Relaxed structures: Pt3Au on amorphous HfSiO4

The learned potential PET-MAD made the oxide and the electrode by melting and quenching. DFT then relaxed the atoms toward forces of 0.1 eV/Å.

A periodic stack of oxide and electrode (Au20Hf19O76Pt58Si19), relaxed in r2SCAN:
192
Lattice="10.5 0 0 0 10.5 0 0 0 28.0172" pbc="T T T"
Hf 8.102 6.332 0.247
O 9.802 2.997 0.281
O 1.569 9.767 0.324
O 4.204 8.318 0.586
Si 5.452 4.012 1.027
O 3.941 4.726 1.04
O 9.25 0.006 1.054
O 6.599 5.171 1.107
Hf 0.61 6.694 1.57
Hf 9.716 1.828 1.784
O 2.676 6.663 1.798
O 9.386 5.685 1.86
O 7.534 7.641 1.906
Si 1.513 9.839 1.935
Hf 7.522 9.699 2.117
O 1.297 4.633 2.191
Si 4.373 8.759 2.207
Si 2.849 5.102 2.256
O 0.442 8.643 2.346
O 5.593 9.822 2.345
O 0.981 0.846 2.401
O 5.646 3.132 2.357
O 7.798 1.614 2.522
O 2.969 9.508 2.547
O 4.78 7.501 3.178
Si 6.919 2.762 3.318
Hf 7.156 6.169 3.381
O 10.143 2.773 3.514
O 7.77 4.166 3.542
O 3.561 4.683 3.629
O 0.678 6.582 3.726
O 8.576 9.377 3.753
Hf 10.152 4.848 3.884
Hf 10.098 8.307 4.339
O 3.131 1.601 4.379
Hf 1.193 1.691 4.396
O 8.816 6.544 4.37
O 1.057 9.939 4.554
O 6.301 2.16 4.675
O 1.402 3.918 4.934
O 6.178 6.313 5.042
Si 2.89 4.587 5.155
O 4.222 9.303 5.17
Hf 4.52 7.303 5.254
Hf 4.585 1.883 5.589
O 2.981 6.117 5.655
O 3.863 3.641 6.052
O 0.647 1.141 6.241
Si 0.922 10.027 6.201
O 10.273 8.875 6.333
Au 9.189 5.116 6.681
Si 3.92 9.562 6.747
O 2.293 9.652 6.99
O 4.548 0.529 7.078
O 4.493 8.132 7.305
Au 9.513 1.23 8.614
Au 9.324 9.047 8.564
Au 1.78 5.206 8.721
Au 1.565 2.496 8.755
Pt 9.716 3.878 8.976
Pt 9.731 6.466 9.008
Au 4.365 4.265 9.136
Pt 4.168 7.087 9.263
Pt 1.319 10.337 9.271
Au 3.928 1.368 9.486
Pt 7.154 4.203 9.555
Pt 7.21 6.983 9.65
Pt 1.599 7.735 9.728
Au 7.863 1.717 10.656
Pt 3.304 9.422 10.703
Pt 7.804 9.418 10.7
Au 2.714 3.026 11.226
Pt 2.997 5.84 11.249
Pt 9.981 8.033 11.247
Pt 10.326 0.16 11.307
Pt 5.568 0.254 11.336
Pt 10.384 2.794 11.279
Pt 5.535 2.874 11.334
Pt 0.402 5.438 11.255
Pt 5.624 5.522 11.373
Pt 5.55 8.144 11.366
Pt 8.335 5.497 11.494
Pt 1.59 9.373 13.114
Au 1.623 1.516 13.279
Pt 1.579 6.816 13.334
Pt 4.184 9.414 13.335
Pt 6.867 1.549 13.422
Pt 4.261 1.565 13.383
Pt 1.597 4.209 13.407
Pt 6.846 9.439 13.426
Pt 9.475 1.516 13.474
Pt 6.815 4.146 13.483
Pt 9.465 4.141 13.466
Pt 4.205 4.203 13.496
Pt 4.185 6.816 13.47
Pt 6.8 6.817 13.496
Pt 9.451 6.78 13.522
Pt 9.483 9.389 13.492
Pt 1.627 8.076 15.634
Au 1.629 0.205 15.688
Pt 6.922 0.23 15.809
Pt 9.502 0.224 15.832
Au 4.277 0.251 15.762
Pt 6.939 2.845 15.784
Pt 9.542 2.828 15.803
Au 1.686 2.853 15.813
Pt 4.323 2.894 15.823
Pt 1.629 5.476 15.75
Pt 6.901 5.464 15.771
Pt 9.51 5.452 15.787
Pt 4.239 8.091 15.751
Pt 6.859 8.111 15.782
Pt 9.493 8.093 15.823
Pt 4.275 5.49 15.861
Pt 0.451 6.793 17.83
Pt 0.411 9.355 17.826
Pt 0.408 4.16 17.91
Pt 7.976 4.166 17.888
Pt 7.741 6.786 17.895
Pt 5.293 9.312 17.92
Au 8.09 9.359 18.127
Au 0.355 1.455 18.16
Au 5.287 1.452 18.203
Au 8.021 1.507 18.151
Pt 5.088 6.72 18.198
Pt 2.791 8.052 18.241
Au 5.279 4.103 18.255
Au 2.84 0.152 18.456
Au 2.817 2.824 18.536
Pt 2.762 5.468 18.58
Pt 9.378 5.687 19.557
Pt 9.512 3.068 19.864
O 5.214 6.504 20.626
O 9.746 9.934 21.075
Hf 3.525 5.577 21.169
O 7.741 8.032 21.276
O 1.757 1.626 21.468
O 3.452 3.694 21.66
Hf 10.431 1.105 21.844
Si 9.119 8.659 21.837
O 7.784 5.008 21.884
O 9.196 2.697 22.02
Hf 6.605 6.573 22.048
O 10.217 7.482 21.957
O 2.06 6.438 22.107
O 4.266 1.237 22.257
Si 3.016 2.261 22.255
O 10.42 4.936 22.541
Si 8.986 4.209 22.608
Si 0.602 6.4 22.765
O 4.819 6.02 23.138
O 8.796 9.205 23.356
O 6.197 9.684 23.555
O 0.225 0.608 23.727
O 6.849 2.165 23.673
Hf 5.381 0.915 23.813
O 2.627 2.365 23.851
O 7.104 7.241 23.913
Si 7.425 8.79 24.083
O 8.536 4.087 24.189
O 0.574 6.656 24.364
O 3.073 4.771 24.503
Si 4.589 5.373 24.632
Si 7.132 3.354 24.731
O 5.828 4.305 24.8
Si 2.355 3.428 25.045
Si 0.522 0.145 25.23
O 0.787 3.571 25.368
O 2.084 0.179 25.616
O 4.988 1.498 25.633
O 10.493 9.112 25.703
O 7.642 9.194 25.696
O 4.484 6.114 26.089
O 7.721 2.898 26.159
Hf 0.479 7.143 26.23
O 9.999 0.934 26.285
O 5.001 9.242 26.281
Hf 9.602 3.508 26.417
O 3.092 3.075 26.453
O 2.389 7.927 26.468
O 9.305 5.477 26.805
Si 6.421 8.813 26.832
Si 4.348 2.174 26.949
Hf 3.168 9.847 27.051
O 6.752 7.285 27.195
Hf 9.171 9.787 27.214
Hf 3.405 6.669 27.647
O 5.428 3.135 27.71
O 1.405 6.059 27.72
O 3.843 1 27.92
O 9.691 7.827 27.87
O 7.184 9.721 27.977

A periodic stack of oxide and electrode (Au20Hf19O76Pt58Si19), relaxed in r2SCAN:
192
Lattice="10.5 0 0 0 10.5 0 0 0 26.9228" pbc="T T T"
Si 3.991 3.979 0.115
O 7.622 5.146 0.179
Si 6.767 6.543 0.158
O 3.63 8.223 0.21
Si 7.181 3.582 0.253
O 3.544 5.553 0.266
Si 3.18 9.778 0.333
O 7.7 7.76 0.628
O 0.418 5.746 0.759
O 7.035 0.056 0.971
Si 0.179 10.027 1.021
O 4.292 0.148 1.11
Si 4.005 6.887 1.09
O 5.59 6.588 1.298
O 1.831 10.029 1.316
O 3.64 3.292 1.548
O 7.749 2.998 1.655
O 9.924 8.837 1.78
Si 5.674 0.205 1.925
O 10.317 0.857 1.897
Hf 7.993 8.93 2.158
O 0.639 3.036 2.342
Hf 0.625 5.007 2.546
O 3.29 7.147 2.49
Hf 9.151 2.355 2.826
O 5.872 9.299 2.772
O 5.604 1.401 2.963
Si 3.567 3.608 3.112
Hf 1.47 1.109 3.19
O 8.338 0.272 3.383
O 2.523 4.812 3.353
O 9.435 4.343 3.62
O 3.076 2.181 3.779
O 7.649 7.794 3.823
O 0.811 6.595 3.877
O 4.899 3.85 4.009
Hf 3.031 6.776 4.432
O 1.599 10.137 4.375
O 0.106 1.842 4.578
O 5.172 6.667 4.555
O 7.977 2.388 4.677
Hf 5.678 8.648 4.694
Si 7.89 0.733 4.869
Hf 4.988 1.784 4.871
O 3.746 8.679 4.939
O 6.399 0.202 5.224
Si 7.995 7.238 5.328
Si 0.364 6.809 5.435
O 7.624 5.633 5.474
Hf 9.038 4.143 5.575
O 9.511 7.656 5.633
Hf 5.302 5.029 5.802
O 3.788 0.656 5.885
O 3.37 5.363 5.902
O 1.659 7.645 5.923
O 8.99 0.322 5.987
O 0.046 5.321 5.986
Si 10.266 1.337 6.125
O 6.979 8.142 6.2
Hf 2.442 9.753 6.171
O 5.681 3.047 6.281
O 1.041 0.648 6.8
O 9.76 2.713 6.851
Pt 3.011 5.554 8.197
Au 4.24 8.068 8.192
Pt 5.621 2.402 8.298
Pt 5.663 5.541 8.353
Au 8.37 5.621 8.374
Pt 6.876 8.041 8.477
Pt 4.269 0.152 8.719
Pt 1.627 8.272 8.814
Pt 6.904 0.181 8.92
Pt 1.623 0.524 8.921
Pt 9.533 8.208 8.901
Pt 9.509 3.148 9.011
Au 0.469 5.78 9.106
Pt 9.475 0.428 9.157
Pt 1.637 3.351 9.417
Pt 4.17 3.924 9.95
Pt 6.998 3.857 9.981
Pt 3.125 6.74 10.511
Pt 5.918 6.867 10.65
Pt 3.036 9.454 10.844
Pt 5.585 1.76 10.889
Pt 8.714 6.589 10.904
Pt 5.652 9.485 10.89
Pt 8.272 9.307 11.004
Pt 0.421 9.403 10.995
Au 2.956 1.663 11.056
Pt 8.18 1.583 11.22
Pt 0.297 1.722 11.238
Pt 9.3 4.071 11.416
Au 1.415 5.01 11.724
Pt 4.428 5.19 12.275
Pt 7.045 5.041 12.509
Pt 1.879 7.779 12.706
Pt 4.523 7.852 12.739
Pt 7.182 7.714 12.908
Pt 9.819 7.688 12.927
Pt 4.382 0.055 13.037
Pt 7.021 10.391 13.136
Pt 1.746 0.031 13.161
Pt 4.237 2.748 13.181
Pt 9.643 10.426 13.203
Pt 6.844 2.561 13.282
Au 1.567 2.837 13.362
Pt 9.419 2.621 13.642
Pt 0.897 5.775 14.238
Pt 3.456 6.103 14.538
Au 8.73 5.631 14.551
Pt 6.046 6.1 14.835
Pt 3.302 8.78 15
Pt 0.698 8.604 15.071
Pt 5.921 8.725 15.071
Pt 8.568 8.461 15.189
Pt 3.109 0.94 15.326
Pt 5.748 0.888 15.267
Pt 8.389 0.691 15.447
Pt 0.509 0.8 15.459
Pt 3.052 3.645 15.492
Au 5.7 3.592 15.508
Au 0.405 3.6 15.863
Au 8.299 3.417 16.102
Pt 10.342 6.43 16.631
Pt 2.48 6.933 16.773
Pt 5.127 7.155 17.111
Au 7.726 6.497 17.225
Pt 4.707 9.833 17.254
Pt 7.23 9.263 17.371
Pt 4.477 2.055 17.476
Au 1.931 9.734 17.484
Au 9.829 9.078 17.605
Pt 7.014 1.382 17.654
Pt 1.809 2.002 17.728
Au 9.687 1.431 17.818
Au 4.186 4.759 17.819
Au 1.513 4.68 18.125
Au 6.754 4.076 18.195
Au 1.004 7.278 18.979
Au 3.634 8.098 19.142
Au 3.736 0.342 19.452
O 10.076 3.958 20.147
Hf 0.987 2.547 20.331
O 9.742 6.649 20.491
O 0 0.932 20.659
O 2.838 1.696 20.839
O 7.599 4.952 20.83
Si 9.201 5.081 20.883
O 8.102 0.326 21.63
O 4.327 3.799 21.628
O 6.508 2.427 21.884
Si 9.594 0.854 22.012
Si 3.328 2.65 22.06
Si 10.278 6.871 22.054
Hf 6.184 4.37 22.165
O 1.357 7.137 22.155
O 1.824 3.354 22.32
O 9.78 5.327 22.441
Si 6.884 0.999 22.472
O 5.617 0.02 22.637
O 9.546 2.404 22.558
O 9.45 7.962 22.879
O 10.254 10.426 23.131
O 5.059 5.77 23.266
O 6.998 7.512 23.435
O 2.414 9.542 23.423
O 3.584 1.845 23.46
O 7.363 4.295 23.763
Hf 2.446 7.465 23.779
O 7.578 1.329 23.971
Hf 4.189 10.404 24.002
Si 5.63 6.997 24.117
Si 8.411 7.894 24.13
O 4.426 8.131 24.094
Hf 8.784 3.151 24.238
Hf 1.74 3.435 24.43
O 1.918 5.629 24.572
Hf 0.903 10.258 24.689
O 0.873 1.74 24.802
O 8.176 9.277 24.932
O 10.373 4.191 25.068
O 1.077 7.995 25.126
O 9.006 6.783 25.15
O 5.544 0.08 25.469
Hf 0.263 6.124 25.743
O 5.991 6.705 25.678
Hf 7.378 0.351 25.752
O 2.821 10.357 25.806
O 3.118 3.37 25.857
O 7.9 2.55 26.106
O 10.277 10.217 26.425
O 5.58 3.617 26.894

A periodic stack of oxide and electrode (Au20Hf19O76Pt58Si19), relaxed in r2SCAN:
192
Lattice="10.5 0 0 0 10.5 0 0 0 26.7621" pbc="T T T"
O 3.484 0.151 0.048
Hf 4.954 3.441 0.026
O 5.274 6.94 0.036
Si 1.31 7.668 0.005
O 8.501 8.673 0.214
O 5.832 9.467 0.418
O 8.715 1.095 0.472
Si 4.937 0.284 0.758
O 3.62 5.022 0.803
O 1.291 9.075 0.826
Hf 1.866 0.689 1.199
Si 5.35 8.076 1.213
O 8.654 6.385 1.292
O 2.609 2.517 1.397
O 1.56 6.65 1.383
O 0.029 4.068 1.491
Hf 1.9 4.383 1.808
O 3.877 8.302 1.794
O 5.509 3.677 1.917
Si 9.012 1.212 2.077
O 4.928 0.646 2.297
O 6.515 7.838 2.266
Hf 8.87 4.596 2.431
O 0.151 1.016 2.453
Hf 8.351 8.426 2.53
O 8.504 2.629 2.629
O 8.296 10.37 2.641
Hf 2.043 8.107 2.728
O 2.351 10.204 3.033
O 4.733 5.946 3.22
Si 5.536 4.516 3.281
O 0.033 8.395 3.284
O 2.155 4.265 3.738
O 7.1 4.93 3.685
O 9.856 5.521 3.804
Hf 4.454 10.445 4.114
O 2.764 7.183 4.303
Hf 1.114 0.735 4.442
O 4.868 8.565 4.424
Si 4.395 7.008 4.466
O 8.354 8.338 4.501
O 5.146 3.744 4.657
Si 9.92 8.544 4.843
O 0.654 2.522 4.957
O 2.998 0.936 5.169
Si 1.632 3.8 5.216
O 5.59 0.964 5.251
Si 9.974 5.774 5.41
O 10.485 9.953 5.391
O 5.157 6.331 5.731
O 10.405 7.308 5.743
Hf 6.628 4.992 5.82
O 0.729 4.926 5.938
O 8.556 5.382 6.039
Hf 4.554 2.326 6.226
O 2.81 3.447 6.271
O 6.279 3.344 6.831
Au 9.761 3.62 8.472
Au 1.832 6.356 8.542
Au 7.165 1.059 8.614
Pt 1.907 3.671 8.556
Au 4.464 6.377 8.639
Au 7.111 6.357 8.58
Au 9.749 8.91 8.572
Pt 4.492 1.138 8.724
Pt 7.13 3.7 8.733
Pt 9.716 6.293 8.801
Pt 1.891 8.983 8.804
Pt 7.111 8.973 8.8
Pt 4.498 9.05 8.838
Pt 9.809 1.026 8.878
Pt 1.907 1.059 8.858
Pt 4.479 3.734 8.972
Pt 0.639 4.769 10.697
Pt 8.478 4.812 10.842
Pt 0.575 2.203 11.01
Pt 8.48 2.245 11.003
Pt 3.206 2.342 11.003
Pt 5.861 2.345 11.024
Pt 3.205 4.975 11.017
Pt 0.587 7.409 10.991
Pt 8.471 7.455 10.996
Pt 3.186 7.575 10.957
Au 5.815 7.595 11.012
Pt 0.57 10.038 10.972
Pt 8.458 10.085 10.962
Pt 3.21 10.206 11
Pt 5.838 10.245 10.994
Au 5.856 4.996 11.061
Au 9.931 5.655 13.014
Pt 9.807 0.91 13.086
Pt 1.937 0.959 13.12
Pt 7.2 0.989 13.14
Au 1.697 3.614 13.108
Pt 7.363 3.588 13.13
Pt 4.536 3.759 13.147
Pt 2.097 6.238 13.105
Pt 9.821 8.636 13.148
Pt 1.937 8.818 13.125
Pt 4.556 8.884 13.146
Pt 7.209 8.85 13.144
Au 4.584 1.093 13.213
Pt 7.256 6.212 13.158
Pt 5.942 4.882 15.122
Pt 0.625 2.223 15.213
Pt 8.433 2.218 15.223
Pt 3.338 4.999 15.176
Pt 3.325 7.58 15.228
Pt 5.95 7.595 15.185
Pt 0.659 10.088 15.215
Pt 8.567 4.83 15.258
Pt 8.601 7.45 15.294
Pt 0.701 7.478 15.339
Pt 8.546 10.092 15.255
Pt 3.278 10.206 15.315
Au 3.398 2.361 15.375
Pt 0.704 4.879 15.355
Au 5.926 10.399 15.361
Pt 9.906 0.916 17.333
Pt 4.665 6.269 17.282
Pt 1.994 0.909 17.415
Pt 9.853 3.501 17.36
Pt 7.24 6.21 17.351
Pt 4.63 8.844 17.383
Pt 7.239 8.797 17.422
Pt 9.909 8.765 17.432
Pt 7.295 0.947 17.489
Au 4.653 3.646 17.525
Pt 2.019 8.842 17.455
Au 1.972 3.559 17.592
Au 7.262 3.568 17.55
Au 4.655 0.97 17.729
Au 9.863 6.127 17.719
Au 2.053 6.221 17.678
Au 8.634 10.037 19.443
O 1.487 2.744 20.243
O 4.144 3.648 20.261
O 3.542 1.045 20.412
O 2.481 8.998 20.368
Si 3.034 2.551 20.613
O 6.847 3.196 21.183
O 1.303 6.521 21.199
Si 2.456 7.652 21.202
O 3.974 7.051 21.304
O 9.309 2.171 21.614
Hf 5.19 3.717 21.937
Hf 3.021 10.303 21.85
Hf 0.618 2.399 21.985
O 7.408 0.035 22.132
O 2.981 2.608 22.349
O 1.054 0.421 22.392
Hf 7.619 1.97 22.508
O 5.951 5.674 22.535
O 4.904 9.87 22.525
Si 0.635 5.901 22.558
O 0.862 4.315 22.686
O 9.603 6.345 22.69
Si 4.496 6.407 22.692
O 2.239 8.401 22.709
O 3.658 5.01 22.785
Si 6.444 9.531 22.949
O 6.959 8.014 22.969
O 5.533 2.166 23.218
Hf 7.802 6.24 23.442
O 7.854 4.132 23.729
O 1.586 6.286 23.865
O 2.984 0.19 23.995
O 4.092 7.349 23.96
Hf 2.621 3.921 24.147
O 0.814 2.312 24.155
Si 2.454 7.656 24.221
Hf 0.931 0.129 24.427
O 6.38 10.07 24.545
Hf 4.696 0.914 24.56
O 7.864 1.779 24.644
O 9.548 10.112 24.701
O 1.536 8.733 25.075
O 3.734 2.578 25.193
Si 7.959 3.333 25.154
O 4.291 4.97 25.266
O 8.036 6.562 25.345
Si 0.426 2.856 25.703
O 9.448 3.475 25.792
O 1.511 4.034 25.879
Hf 8.031 10.403 25.857
O 2.703 7.03 25.965
O 6.791 3.808 26.151
O 10.44 7.05 26.177
O 0.777 1.341 26.307
Si 3.982 6.079 26.401
O 5.622 1.413 26.529
Si 8.883 7.111 26.604

A periodic stack of oxide and electrode (Au20Hf19O76Pt58Si19), relaxed in r2SCAN:
192
Lattice="10.5 0 0 0 10.5 0 0 0 27.5673" pbc="T T T"
O 10.213 3.871 0.024
O 4.853 10.333 0.065
Si 9.896 9.189 0.359
O 2.96 3.551 0.53
O 6.519 8.055 0.488
O 9.608 0.282 0.674
Hf 8.487 4.523 0.696
O 2.351 0.72 0.892
Hf 1.101 4.709 1.086
O 3.646 8.183 1.143
O 5.315 2.122 1.195
O 9.672 8.258 1.65
O 8.146 2.494 1.655
Si 8.628 0.92 1.781
Hf 5.769 9.301 1.789
O 7.277 0.061 1.933
Hf 3.202 2.082 1.953
O 6.77 4.806 2.035
O 9.788 5.388 1.978
O 1.66 6.496 2.292
O 1.386 3.128 2.425
Si 3.016 7.421 2.458
O 4.355 10.492 2.823
Hf 6.346 2.932 2.876
O 4.259 6.571 3.076
Hf 10.131 7.05 3.141
O 9.584 0.842 3.184
O 2.414 8.74 3.292
O 6.381 8.28 3.369
O 4.349 3.022 3.53
Hf 6.217 6.187 3.567
O 2.384 1.114 3.768
Si 3.138 10.112 3.823
O 8.24 6.727 3.871
Hf 0.49 2.464 4.09
O 6.713 1.614 4.242
O 10.005 8.817 4.222
O 9.318 3.421 4.364
O 6.786 4.288 4.541
Si 9.759 10.352 4.53
O 0.32 6.162 5.004
O 1.704 3.614 5.166
Hf 7.651 8.281 5.187
O 0.331 0.77 5.323
O 8.372 10.275 5.346
Hf 3.579 2.633 5.407
Si 8.132 3.847 5.399
O 3.498 9.787 5.364
O 6.01 6.954 5.518
O 3.082 6.929 5.782
Hf 6.799 0.961 6.091
O 6.173 9.457 6.073
O 8.639 5.079 6.284
Hf 2.06 5.387 6.251
Si 9.789 6.197 6.309
Hf 4.504 8.217 6.274
O 4.906 1.572 6.409
O 7.914 2.64 6.459
O 8.993 7.58 6.49
O 3.75 4.212 6.557
Pt 2.058 0.722 6.753
O 0.426 5.761 7.42
Pt 4.069 0.975 8.296
Au 1.425 9.214 8.455
Au 7.012 8.93 8.559
Pt 9.374 10.483 8.556
Pt 8.927 2.79 8.732
Pt 3.588 3.654 8.675
Pt 0.924 1.595 8.83
Pt 4.09 8.751 8.791
Pt 6.793 1.144 8.859
Au 5.829 6.506 8.938
Pt 6.284 3.708 9.032
Pt 0.985 4.21 8.997
Au 2.977 6.326 9.075
Au 9.791 7.819 9.29
Au 8.318 5.396 9.516
Pt 2.78 0.202 10.437
Pt 5.351 10.254 10.62
Pt 4.642 4.992 10.828
Pt 7.68 7.686 10.847
Pt 4.944 2.388 10.911
Pt 2.342 2.934 10.937
Au 1.587 7.929 10.861
Au 8.034 10.425 10.92
Pt 0.22 0.029 10.982
Pt 10.216 2.783 11.046
Pt 0.037 5.569 10.979
Pt 7.616 2.668 11.141
Pt 3.53 6.589 12.549
Pt 3.701 9.199 12.486
Au 6.206 6.43 12.641
Pt 6.348 9.095 12.801
Pt 8.922 6.47 12.877
Pt 6.26 1.241 13.041
Pt 3.597 1.32 12.957
Au 9.077 9.108 13
Pt 1.009 1.332 13.149
Au 6.188 3.889 13.143
Pt 3.545 4 13.148
Pt 8.816 3.915 13.226
Pt 0.938 3.976 13.15
Pt 1.067 6.601 13.21
Pt 1.22 9.22 13.248
Pt 8.897 1.296 13.25
Pt 4.731 7.756 14.583
Pt 4.82 10.376 14.888
Au 7.498 7.673 14.97
Pt 4.815 5.168 15.243
Pt 10.242 7.773 15.197
Pt 7.482 10.379 15.177
Pt 2.165 2.499 15.281
Pt 4.791 2.478 15.287
Pt 10.074 5.125 15.289
Pt 2.227 5.239 15.255
Pt 7.443 5.057 15.36
Pt 2.285 10.31 15.369
Pt 10.145 10.421 15.359
Pt 7.424 2.472 15.486
Pt 10.05 2.518 15.567
Pt 3.298 7.767 16.648
Pt 5.86 8.917 16.831
Pt 8.811 8.941 17.208
Pt 5.862 1.063 17.316
Pt 6.107 6.295 17.309
Pt 0.893 6.387 17.252
Pt 8.74 6.373 17.324
Pt 0.961 9.005 17.373
Pt 3.476 2.662 17.633
Au 8.678 1.082 17.697
Au 0.973 3.783 17.694
Pt 3.491 5.291 17.704
Au 0.964 1.131 17.765
Au 6.006 3.681 17.783
Au 8.729 3.762 17.829
Au 3.463 10.388 17.9
Pt 2.402 7.511 19.031
Au 7.024 9.71 19.07
Au 4.986 7.858 19.207
O 1.417 5.105 20.578
O 9.73 7.043 20.889
O 8.381 9.91 20.932
O 3.914 3.746 21.041
O 9.408 4.411 20.959
Si 10.467 5.615 21.189
Si 2.69 4.694 21.55
O 6.292 1.059 21.58
O 8.771 1.986 21.714
O 6.926 3.898 21.693
Si 7.851 0.659 21.845
Si 8.491 3.566 21.981
Hf 5.394 2.806 22.089
O 3.256 6.126 22.089
Hf 8.825 8.316 22.132
O 2.08 3.868 22.837
O 0.288 5.701 22.756
O 7.153 7.571 22.831
O 3.146 8.671 22.856
Si 3.261 7.135 23.348
O 8.167 10.441 23.318
O 3.453 1.718 23.359
O 8.855 3.918 23.532
O 10.13 8.077 23.592
O 4.574 3.922 23.741
Si 3.071 3.22 23.917
Hf 3.595 10.271 23.907
O 6.512 2.281 23.958
Si 0.334 6.67 24.025
O 4.751 6.972 24.055
Si 6.372 7.043 24.152
O 1.95 6.833 24.333
O 5.446 10.053 24.349
O 6.996 5.504 24.411
Hf 6.971 0.581 24.819
Si 8.53 4.847 24.819
O 9.766 5.886 25.044
O 2.584 3.463 25.423
Hf 5.871 3.767 25.363
O 6.861 7.844 25.458
O 2.797 9.992 25.565
O 7.886 3.903 26.018
O 5.006 2.139 26.16
O 4.615 4.861 26.4
Si 3.091 4.405 26.697
O 7.088 0.934 26.792
O 8.804 8.747 26.793
Si 7.583 7.673 26.932
O 2.022 5.547 27.057
O 8.096 6.181 27.236
Si 5.592 1.247 27.384
O 0.9 8.991 27.414
Hf 2.752 9.612 27.501
